Relaxed structures: Fm-3m Au(110) on P-3m1 CaZn2As2(0001)

5 cells of Au(110) on 4 of CaZn2As2(0001), with [001] along [11-20]; the film is strained by +0.5% and −1.5% in the plane and +0.8% along its normal. The learned potential PET-MAD placed the film on the substrate, for up to three pairs of terminations. DFT then relaxed up to 6 Å on each side of the interface, with the rest of the substrate held and the rest of the film rigid, and the same atoms of each slab alone.

The interface (As32Au40Ca16Zn32), relaxed in r2SCAN+rVV10:
120
Lattice="4.1336 0 0 0 14.3191 0 0 0 51.2" pbc="T T F"
Zn 2.067 1.195 6.764
Zn 0 4.774 6.764
Zn 2.067 8.354 6.764
Zn 0 11.934 6.764
As 4.131 2.387 7.138
As 2.064 5.967 7.138
As 4.131 9.547 7.138
As 2.064 13.127 7.138
Ca 0.002 0.005 9.077
Ca 2.069 3.585 9.077
Ca 0.002 7.164 9.077
Ca 2.069 10.744 9.077
As 2.067 1.194 10.878
As 0 4.773 10.878
As 2.067 8.353 10.878
As 0 11.933 10.878
Zn 0 2.386 11.645
Zn 2.067 5.966 11.645
Zn 0 9.546 11.645
Zn 2.067 13.126 11.645
Zn 2.067 1.193 13.46
Zn 0 4.773 13.46
Zn 2.067 8.353 13.46
Zn 0 11.933 13.46
As 0 2.386 14.232
As 2.067 5.966 14.232
As 0 9.546 14.232
As 2.067 13.126 14.232
Ca 0 0 16.034
Ca 2.067 3.58 16.034
Ca 0 7.16 16.034
Ca 2.067 10.739 16.034
As 2.067 1.193 17.836
As 0 4.773 17.836
As 2.067 8.353 17.836
As 0 11.933 17.836
Zn 0 2.386 18.608
Zn 2.067 5.966 18.608
Zn 0 9.546 18.608
Zn 2.067 13.126 18.608
Zn 2.067 1.193 20.423
Zn 0 4.773 20.423
Zn 2.067 8.353 20.423
Zn 0 11.933 20.423
As 0 2.386 21.195
As 2.067 5.966 21.195
As 0 9.546 21.195
As 2.067 13.126 21.195
Ca 0 0 22.997
Ca 2.067 3.58 22.997
Ca 0 7.16 22.997
Ca 2.067 10.739 22.997
As 2.067 1.193 24.799
As 0 4.773 24.799
As 2.067 8.353 24.799
As 0 11.933 24.799
Zn 0 2.386 25.571
Zn 2.067 5.966 25.571
Zn 0 9.546 25.571
Zn 2.067 13.126 25.571
Zn 2.067 1.193 27.386
Zn 0 4.773 27.386
Zn 2.067 8.353 27.386
Zn 0 11.933 27.386
As 0.004 2.383 28.139
As 2.065 13.121 28.143
As 2.062 5.97 28.162
As 0.001 9.542 28.164
Ca 4.119 -0.001 29.927
Ca 2.09 3.569 29.928
Ca 4.11 7.157 29.976
Ca 2.075 10.757 29.953
As 1.963 1.216 31.706
As 0.101 4.715 31.766
As 0.136 11.982 31.809
As 1.911 8.348 31.879
Zn 2.236 5.901 32.423
Zn 3.876 9.642 32.388
Zn 2.33 13.26 32.482
Zn 3.905 2.356 32.591
Au 1.118 0.81 34.222
Au 1.124 3.842 34.242
Au 1.048 12.156 34.34
Au 1.229 9.333 34.386
Au 1.092 6.591 34.545
Au 3.203 2.288 35.504
Au 3.142 13.708 35.571
Au 3.196 10.806 35.723
Au 3.144 5.106 35.758
Au 3.227 7.973 35.831
Au 1.074 0.803 37.108
Au 1.119 3.621 37.162
Au 1.124 9.428 37.248
Au 1.13 12.295 37.176
Au 1.102 6.51 37.33
Au 3.152 2.206 38.59
Au 3.182 13.71 38.608
Au 3.194 5.046 38.668
Au 3.164 7.979 38.693
Au 3.189 10.866 38.657
Au 1.11 0.803 40.111
Au 1.11 3.666 40.111
Au 1.11 6.53 40.111
Au 1.11 9.394 40.111
Au 1.11 12.258 40.111
Au 3.175 2.235 41.535
Au 3.175 5.099 41.535
Au 3.175 7.963 41.535
Au 3.175 10.827 41.535
Au 3.175 13.691 41.535
Au 1.111 0.801 43.124
Au 1.111 3.665 43.124
Au 1.111 6.528 43.124
Au 1.111 9.392 43.124
Au 1.111 12.256 43.124
Au 3.18 2.232 44.395
Au 3.18 5.095 44.395
Au 3.18 7.959 44.395
Au 3.18 10.823 44.395
Au 3.18 13.687 44.395

The strained slab of Fm-3m Au(110) alone (Au40), relaxed in r2SCAN+rVV10:
40
Lattice="4.1336 0 0 0 14.3191 0 0 0 24" pbc="T T F"
Au 1.104 0.806 6.967
Au 1.104 3.67 6.967
Au 1.104 6.534 6.967
Au 1.104 9.397 6.967
Au 1.104 12.261 6.967
Au 3.169 2.238 8.243
Au 3.169 5.101 8.243
Au 3.169 7.965 8.243
Au 3.169 10.829 8.243
Au 3.169 13.693 8.243
Au 1.101 0.805 9.828
Au 1.101 3.669 9.828
Au 1.101 6.533 9.828
Au 1.101 9.396 9.828
Au 1.101 12.26 9.828
Au 3.168 2.237 11.251
Au 3.168 5.101 11.251
Au 3.168 7.965 11.251
Au 3.168 10.829 11.251
Au 3.168 13.693 11.251
Au 1.101 0.805 12.749
Au 1.101 3.669 12.749
Au 1.101 6.533 12.749
Au 1.101 9.397 12.749
Au 1.101 12.261 12.749
Au 3.166 2.238 14.173
Au 3.166 5.102 14.173
Au 3.166 7.966 14.173
Au 3.166 10.829 14.173
Au 3.166 13.693 14.173
Au 1.101 0.804 15.761
Au 1.101 3.667 15.761
Au 1.101 6.531 15.761
Au 1.101 9.395 15.761
Au 1.101 12.259 15.761
Au 3.171 2.234 17.033
Au 3.171 5.098 17.033
Au 3.171 7.962 17.033
Au 3.171 10.826 17.033
Au 3.171 13.69 17.033
